Relaxed structures: V3Nb on amorphous HfSiO4

The learned potential PET-MAD made the oxide and the electrode by melting and quenching. DFT then relaxed the atoms toward forces of 0.1 eV/Å.

A periodic stack of oxide and electrode (Hf19Nb21O76Si19V61), relaxed in r2SCAN:
196
Lattice="10.5 0 0 0 10.5 0 0 0 26.7431" pbc="T T T"
Si 3.392 3.949 0.006
Si 6.14 6.559 0.017
O 2.869 8.211 0.044
Si 6.582 3.569 0.059
Si 2.545 9.813 0.139
O 2.935 5.52 0.157
O 7.159 7.689 0.475
O 10.392 5.86 0.617
O 6.525 0.052 0.748
O 3.782 0.068 0.819
Si 10.059 10.261 0.822
Si 3.344 6.901 0.942
O 4.94 6.641 1.129
O 1.227 10.241 1.097
O 7.159 2.986 1.44
O 3.026 3.246 1.425
O 9.415 8.928 1.424
Si 5.144 0.118 1.67
O 9.654 0.999 1.8
Hf 7.535 8.857 2.01
O 0.21 3.156 2.308
Hf 0.119 5.135 2.438
O 2.636 7.156 2.354
O 5.359 9.181 2.45
O 4.977 1.25 2.764
Hf 8.586 2.761 2.775
Si 3.008 3.568 2.994
Hf 0.828 1.186 3.071
O 8.834 4.669 3.116
O 2.073 4.828 3.321
O 7.804 10.325 3.398
O 2.525 2.157 3.708
O 7.188 7.675 3.659
O 4.427 3.743 3.77
O 0.387 6.564 3.981
O 4.69 6.62 4.168
O 1.128 10.164 4.194
O 7.282 2.237 4.28
Hf 2.58 6.729 4.322
O 9.973 1.845 4.446
Hf 5.196 8.57 4.358
Si 7.302 0.649 4.663
Hf 4.463 1.719 4.669
O 3.29 8.66 4.835
O 5.782 0.122 5.038
Si 7.513 7.249 5.205
Hf 5.107 4.97 5.379
O 7.166 5.661 5.419
Si 10.38 6.784 5.515
O 9.025 7.664 5.564
O 3.161 5.395 5.801
O 8.281 0.48 5.957
O 3.301 0.697 5.996
Si 9.637 1.387 5.991
O 5.26 2.968 6.027
O 6.362 8.101 6.001
Hf 1.898 9.739 6.011
O 1.229 7.584 6.054
O 10.082 5.341 6.203
O 0.336 0.511 6.638
Hf 8.16 4.368 6.808
O 9.386 2.721 6.884
V 3.422 5.578 7.732
Nb 4.866 8.306 7.802
V 5.197 3.346 7.89
V 0.292 5.178 8.046
V 2.104 7.183 8.102
Nb 3.795 0.602 8.161
V 6.048 5.728 8.331
Nb 0.815 0.798 8.735
V 9.959 3.262 8.818
Nb 2.451 2.995 9.051
V 8.521 5.641 9.168
V 9.168 9.794 9.237
V 6.777 0.865 9.256
V 2.476 9.209 9.29
V 10.407 7.442 9.353
Nb 7.104 8.115 9.458
V 7.109 3.528 9.678
V 4.575 4.603 9.95
V 4.313 7.249 9.926
V 4.836 2.083 10.162
V 2.057 5.296 10.161
V 9.074 1.612 10.389
V 5.138 9.929 10.418
V 10.234 5.205 10.701
V 2.673 0.642 10.78
V 6.717 5.819 10.999
V 0.089 9.989 10.964
V 0.795 2.486 11.213
V 8.927 7.562 11.265
Nb 1.403 7.594 11.374
V 7.901 9.841 11.563
V 6.907 1.482 11.701
V 3.117 3.367 11.791
V 6.113 7.872 11.938
V 5.668 3.688 12.072
Nb 8.578 3.84 12.073
Nb 4.052 6.056 12.166
V 3.562 8.852 12.179
V 1.254 4.878 12.749
V 9.578 1.33 12.941
Nb 4.216 1.389 12.921
V 9.939 9.182 13.216
Nb 1.713 10.302 13.341
Nb 9.881 6.232 13.414
Nb 5.617 9.819 13.369
V 7.138 2.513 13.936
V 2.208 7.206 13.907
Nb 6.711 5.349 13.988
Nb 1.635 2.737 14.085
Nb 7.75 7.877 14.051
V 7.939 0.04 14.326
V 3.418 5.046 14.353
V 4.871 7.327 14.67
V 4.825 3.271 14.825
V 9.431 3.539 14.796
V 0.07 0.622 15.158
V 0.656 8.144 15.157
V 3.482 9.302 15.229
V 5.682 1.198 15.565
V 0.846 5.205 15.587
V 3.065 1.378 15.675
V 6.193 9.258 15.935
V 9.083 6.127 16.03
V 9.162 9.054 16.099
V 8.462 1.62 16.211
V 7.004 3.824 16.189
V 2.687 6.769 16.357
V 2.918 3.885 16.548
V 4.857 5.293 16.624
V 0.672 2.467 16.757
Nb 6.958 6.827 16.807
V 1.752 9.992 16.79
V 4.404 0.159 17.427
V 5.025 2.599 17.467
V 0.469 7.603 17.549
Nb 4.378 8.141 17.459
Nb 9.107 4.019 17.586
Nb 7.531 9.949 17.785
V 0.973 4.706 17.864
Nb 10.172 0.076 18.143
V 9.197 7.679 18.313
Nb 2.594 1.836 18.36
O 8.99 4.075 19.741
O 9.93 0.901 20.157
O 9.008 6.799 20.165
Hf 0.115 2.827 20.306
O 2.046 1.94 20.403
O 6.743 5.295 20.633
Si 8.326 5.292 20.565
O 7.519 0.339 21.157
O 3.728 3.815 21.31
Si 9.029 0.798 21.538
O 5.981 2.475 21.516
Si 2.651 2.735 21.7
Si 9.674 6.937 21.706
O 0.745 7.161 21.81
Hf 5.546 4.391 21.938
O 9.101 2.412 21.964
O 9.157 5.379 22.013
Si 6.345 1.031 22.077
O 1.214 3.538 22.074
O 5.073 0.069 22.268
O 8.822 7.995 22.539
O 9.703 10.428 22.68
O 2.923 1.829 23.024
O 4.462 5.745 23.066
O 6.371 7.554 23.109
O 1.808 9.613 23.052
O 6.91 4.252 23.398
Hf 1.801 7.574 23.443
O 7.161 1.309 23.526
Hf 3.624 10.447 23.614
O 3.807 8.179 23.713
Si 5.011 7.046 23.816
Si 7.792 7.923 23.803
Hf 8.325 3.103 23.853
Hf 1.132 3.578 24.171
O 0.116 1.893 24.305
O 1.317 5.74 24.298
Hf 0.3 10.378 24.31
O 7.614 9.313 24.595
O 9.77 4.303 24.741
O 8.382 6.804 24.801
O 0.406 8.127 24.754
O 5 0.217 25.039
Hf 6.841 0.408 25.406
O 5.356 6.84 25.377
O 2.214 10.402 25.414
Hf 10.146 6.247 25.458
O 2.501 3.353 25.56
O 7.322 2.578 25.682
O 9.672 10.498 26.034
O 4.965 3.56 26.546
O 6.949 5.143 26.693

A periodic stack of oxide and electrode (Hf19Nb21O76Si19V61), relaxed in r2SCAN:
196
Lattice="10.5 0 0 0 10.5 0 0 0 26.184" pbc="T T T"
O 9.207 8.182 0.153
O 5.411 7.117 0.279
O 4.451 0.014 0.398
O 9.577 0.519 0.38
Hf 6.307 3.339 0.401
O 6.551 1.386 0.727
O 4.625 4.554 1.021
O 2.308 8.564 0.951
O 6.602 9.302 1.072
Hf 2.56 0.234 1.268
Si 5.749 0.161 1.405
O 9.439 6.022 1.378
O 2.602 6.244 1.418
O 0.686 3.882 1.546
Si 5.948 7.893 1.585
Hf 2.614 3.972 1.683
O 3.095 2.061 1.778
Si 9.704 0.687 1.991
O 7.138 4.107 2.208
O 7.142 7.13 2.291
O 0.798 0.485 2.429
Hf 9.459 4.117 2.405
Hf 8.906 7.934 2.366
O 9.222 2.135 2.519
O 4.71 8.17 2.568
O 8.941 9.892 2.588
Hf 2.682 7.647 2.888
O 5.431 0.228 2.975
O 0.666 7.877 3.308
O 2.843 9.707 3.318
O 2.788 4.436 3.581
Si 6.46 4.272 3.728
O 5.444 5.561 3.856
O 10.234 5.013 3.995
O 5.609 2.939 4.066
O 8.86 7.773 4.358
Hf 1.604 0.461 4.508
O 1.427 2.397 4.502
Hf 4.793 9.533 4.461
O 3.647 7.296 4.721
Si 10.361 8.161 4.729
O 7.672 4.51 4.757
Si 2.321 3.671 4.924
Si 5.136 6.618 5.043
O 6.04 7.998 5.072
O 0.122 9.691 5.184
O 3.437 0.453 5.423
Si 0.154 5.409 5.476
O 5.928 0.142 5.744
Hf 5.087 1.979 5.717
O 0.404 7.028 5.778
O 1.518 4.692 5.894
O 3.48 3.23 5.965
O 5.624 5.937 6.478
O 9.605 5.12 6.677
O 6.551 2.92 6.777
Hf 7.55 4.796 6.835
Nb 6.943 7.84 7.173
V 2.769 10.45 7.322
Nb 10.487 10.47 7.268
V 9.671 7 7.673
Nb 5.96 10.155 7.876
Nb 8.178 1.883 8.046
Nb 3.039 3.162 8.176
V 5.549 3.016 8.442
V 1.14 8.815 8.487
V 4.244 8.519 8.635
V 5.45 6.116 8.673
Nb 9.885 4.259 8.799
Nb 8.679 9.357 9.001
V 3.771 0.809 9.055
V 1.261 1.263 9.427
V 7.97 6.379 9.361
V 2.589 6.492 9.354
V 10.492 6.902 9.761
V 6.623 1.254 9.938
V 7.117 3.894 9.874
V 4.119 4.73 10.1
V 6.518 8.326 10.052
V 9.335 2.047 10.3
V 2.469 9.122 10.417
V 4.291 2.527 10.688
Nb 1.438 3.884 10.655
V 4.433 7.299 10.981
Nb 10.472 9.759 10.998
Nb 4.853 10.06 11.202
V 6.568 5.971 11.42
Nb 9.255 4.893 11.534
V 8.594 7.747 11.503
V 2.279 0.9 11.575
V 1.444 6.975 11.683
Nb 7.767 0.119 11.802
V 7.549 3.004 12.244
V 3.288 5.65 12.373
V 5.209 4.234 12.565
V 5.54 1.618 12.698
Nb 10.382 1.872 12.718
V 6.21 8.348 12.825
V 2.974 3.011 12.874
V 3.474 8.638 13.029
V 1.131 4.616 13.239
V 1.082 9.276 13.292
V 10.174 6.643 13.447
V 7.743 6.295 13.652
Nb 8.788 9.395 13.688
V 3.263 0.52 13.814
V 5.088 6.557 13.988
V 7.977 1.646 14.388
V 2.246 7.035 14.371
V 9.487 3.875 14.497
V 5.921 10.421 14.507
Nb 6.582 4.052 14.706
V 4.549 2.413 14.906
V 3.639 4.73 15.021
V 0.086 0.33 15.148
Nb 1.627 2.484 15.221
V 4.456 8.604 15.443
V 7.123 8.103 15.506
V 10.193 8.137 15.489
V 1.035 5.379 15.578
V 2.087 9.384 15.586
V 8.904 5.926 15.891
V 9.611 1.868 16.547
Nb 8.217 10.182 16.5
V 3.898 0.673 16.584
V 6.408 1.558 16.578
Nb 6.106 6.263 16.58
V 7.857 3.826 16.846
V 3.4 6.685 16.817
V 2.677 3.851 17.003
V 10.413 4.032 17.11
V 5.773 9.528 17.233
V 1.108 7.056 17.279
Nb 5.167 3.82 17.416
V 8.896 7.621 17.462
V 1.635 0.988 17.629
Nb 0.264 9.697 17.761
V 3.093 9.008 17.858
Nb 7.964 2.008 18.538
Si 3.892 1.515 18.846
O 4.559 3.054 19.349
O 2.266 1.766 19.409
Si 3.443 6.79 19.409
O 3.631 8.526 19.704
O 4.534 0.787 20.315
O 2.106 6.361 20.338
O 4.713 6.332 20.442
O 7.244 2.434 20.533
O 10.106 1.74 21.148
Hf 5.306 2.549 21.21
Hf 1.535 1.996 21.325
O 1.436 3.973 21.308
Hf 4.045 9.577 21.354
O 2.19 0.018 21.635
Si 1.439 5.543 21.567
Si 5.475 5.963 21.809
O 7.072 5.997 21.762
O 5.886 8.972 21.937
O 8.209 10.235 21.948
O 10.45 6.061 21.96
Hf 8.382 1.69 22.05
O 5.177 4.384 22.177
O 2.77 8.27 22.382
O 3.568 2.553 22.46
Si 7.301 9.134 22.696
O 6.189 1.513 22.77
O 2.426 5.707 22.947
Hf 8.721 5.947 22.882
O 4.774 6.734 23.118
O 8.244 7.904 23.134
O 8.683 3.692 23.196
O 1.311 1.535 23.412
Si 3.204 7.092 23.438
Hf 1.924 9.956 23.567
O 3.983 10.333 23.588
Hf 3.986 3.841 23.887
O 0.08 9.497 24.086
O 8.673 1.38 24.174
O 7.017 9.769 24.275
Hf 5.479 0.644 24.444
Si 8.99 2.934 24.627
O 2.661 8.058 24.712
O 9.001 5.908 24.85
Si 1.38 2.183 24.894
O 5.049 2.505 25.041
O 5.717 4.86 25.015
Hf 9.011 9.885 25.091
O 0.007 2.969 25.161
O 2.501 3.319 25.162
O 3.387 5.968 25.294
O 1.789 0.77 25.667
O 0.812 6.654 25.766
O 8.096 3.464 25.855
Si 4.817 5.706 26.042
Si 9.735 6.628 26.058
Si 2.285 7.179 26.163

A periodic stack of oxide and electrode (Hf19Nb21O76Si19V61), relaxed in r2SCAN:
196
Lattice="10.5 0 0 0 10.5 0 0 0 26.5643" pbc="T T T"
Hf 1.387 8.863 0.018
O 3.443 9.63 0.096
Si 8.509 8.655 0.248
O 1.554 2.738 0.278
O 5.292 7.549 0.514
Hf 7.208 3.883 0.612
O 8.186 10.225 0.608
O 0.921 10.497 0.903
Hf 10.395 4.077 1.004
O 3.92 1.461 1.085
O 2.436 7.477 1.293
O 8.222 7.703 1.499
O 6.813 1.948 1.618
Si 7.276 0.38 1.763
Hf 1.831 1.44 1.833
Hf 4.419 8.751 1.787
O 8.506 4.766 1.917
O 5.298 4.126 1.998
O 0.342 5.889 2.233
O 5.894 10.118 2.179
O 0.131 2.559 2.45
Si 1.643 6.83 2.582
O 2.954 9.922 2.708
Hf 4.925 2.208 2.808
Hf 8.751 6.459 2.961
O 8.288 0.325 3.114
O 2.981 2.599 3.203
O 0.885 8.212 3.165
O 4.794 7.694 3.47
Hf 4.936 5.41 3.567
O 2.745 6.155 3.597
O 6.797 6.157 3.622
Si 1.77 9.489 3.739
O 1.048 0.462 3.788
O 8.233 8.3 4.108
Hf 9.917 1.766 4.205
O 5.697 3.567 4.392
O 8.244 2.758 4.471
Si 8.172 9.874 4.466
O 4.589 1.227 4.604
O 9.332 5.8 4.806
Hf 6.271 7.812 4.926
O 2.31 8.968 5.136
O 6.677 9.896 5.109
Hf 2.768 2.089 5.289
O 9.317 0.034 5.401
O 0.688 2.675 5.384
Si 6.974 3.193 5.354
O 4.952 6.138 5.549
O 2.912 4.043 5.702
Hf 3.181 7.287 5.715
O 7.367 4.533 6.18
Si 8.466 5.739 6.152
O 4.87 8.63 6.31
O 6.667 2 6.444
O 7.52 7.058 6.442
Hf 5.134 0.323 6.451
O 1.606 6.332 6.505
Hf 0.947 4.399 6.593
O 2.979 0.554 6.692
O 9.571 5.42 7.313
V 3.66 3.89 7.479
Nb 9.45 9.805 7.687
Nb 5.193 5.725 7.899
V 7.856 1.083 7.997
Nb 7.124 8.614 8.017
V 3.261 1.884 8.202
V 2.433 6.336 8.307
V 4.226 8.313 8.286
V 2.676 9.843 8.293
Nb 5.979 3.009 8.42
V 9.672 4.063 8.912
Nb 10.302 6.918 8.936
V 10.254 1.726 8.992
V 1.772 3.724 9.203
Nb 5.332 0.302 9.464
V 7.494 5.722 9.452
V 5.914 7.464 10.075
V 1.912 7.985 10.107
V 8.058 0.103 10.162
V 8.1 2.821 10.226
V 8.399 8.069 10.211
Nb 10.489 9.725 10.224
V 4.382 2.961 10.271
V 3.72 5.952 10.344
Nb 2.182 0.89 10.45
V 1.336 5.519 10.802
V 9.183 5.27 11.046
V 3.773 8.943 10.954
Nb 0.167 3.003 11.342
Nb 6.124 4.71 11.314
V 6.716 1.542 11.709
V 2.683 3.49 11.825
V 10.312 7.336 11.816
V 6.046 9.264 11.756
Nb 4.091 0.967 12.191
V 9.589 1.137 12.273
V 7.638 6.789 12.401
V 4.931 7 12.413
V 1.056 9.529 12.577
V 8.153 3.639 12.804
V 2.262 7.265 12.766
Nb 8.434 9.462 12.814
V 3.57 5.144 13.123
V 0.679 4.864 13.217
V 3.842 9.233 13.517
Nb 1.67 1.357 13.571
Nb 5.343 3.022 13.62
V 5.792 0.214 13.964
V 7.767 1.426 14.17
V 6.377 5.577 14.221
V 6.131 8.188 14.199
V 10.285 7.812 14.273
V 9.15 5.516 14.369
V 9.988 2.699 14.483
V 9.918 10.45 14.747
Nb 2.422 3.627 15.024
V 3.966 6.895 14.953
V 1.576 6.228 15.15
Nb 1.922 9.176 15.297
V 3.667 1.146 15.434
V 7.66 3.525 15.407
V 8.132 7.638 15.405
V 7.405 9.902 15.811
V 4.993 4.22 16.004
V 4.721 9.4 16.093
V 5.992 1.623 16.22
V 10.383 4.15 16.214
Nb 1.013 1.413 16.438
V 7.653 5.279 16.601
V 5.813 7.039 16.664
Nb 8.726 1.504 16.816
Nb 10.418 6.681 16.798
Nb 9.933 9.249 17.035
V 3.261 5.39 17.08
Nb 2.947 7.708 17.341
V 2.739 0.099 17.641
V 3.646 2.59 17.608
V 4.897 0.459 18.014
V 7.194 8.8 18.036
V 8.145 6.904 18.127
V 6.359 3.301 18.185
V 5.601 5.008 18.361
O 2.888 3.794 19.41
O 0.25 4.646 19.385
O 8.358 6.106 19.918
O 6.904 9.389 19.879
O 8.482 3.429 20
Hf 4.219 2.32 20.246
Si 9.325 4.809 20.168
Si 1.615 4.355 20.26
O 6 3.232 20.468
O 5.067 0.55 20.724
O 7.641 1.191 20.996
O 2 5.745 20.987
Hf 7.391 7.679 20.992
Si 6.558 10.493 21.027
Si 7.451 2.781 21.078
O 1.284 3.218 21.376
O 9.705 4.927 21.722
O 5.781 6.843 21.778
O 2.064 8.174 21.988
O 8.828 7.351 22.342
O 6.915 9.475 22.277
Si 2.017 6.61 22.356
O 1.816 0.95 22.494
O 3.597 2.862 22.474
O 7.686 3.289 22.582
Si 1.962 2.535 22.679
Si 9.583 6.033 22.893
O 3.448 6.206 23.087
Si 5.067 6.288 23.123
Hf 2.496 9.707 23.131
O 5.743 4.778 23.345
O 0.665 6.303 23.266
O 5.88 1.249 23.455
O 4.358 9.388 23.581
Si 7.291 4.247 23.825
O 8.508 5.32 23.971
O 1.416 3.125 24.084
Hf 6.075 9.96 24.137
Hf 4.746 2.771 24.182
O 5.564 7.105 24.439
O 1.577 9.19 24.689
O 3.575 1.302 24.995
O 6.683 3.357 25.072
O 3.537 3.943 25.34
Si 1.945 3.726 25.54
O 7.373 8.31 25.623
Si 6.275 7.068 25.914
O 5.703 0.202 26.001
O 0.98 4.927 26.065
Si 4.156 0.542 26.294
O 6.898 5.658 26.298
O 9.988 8.374 26.307
O 8.963 3.299 26.525
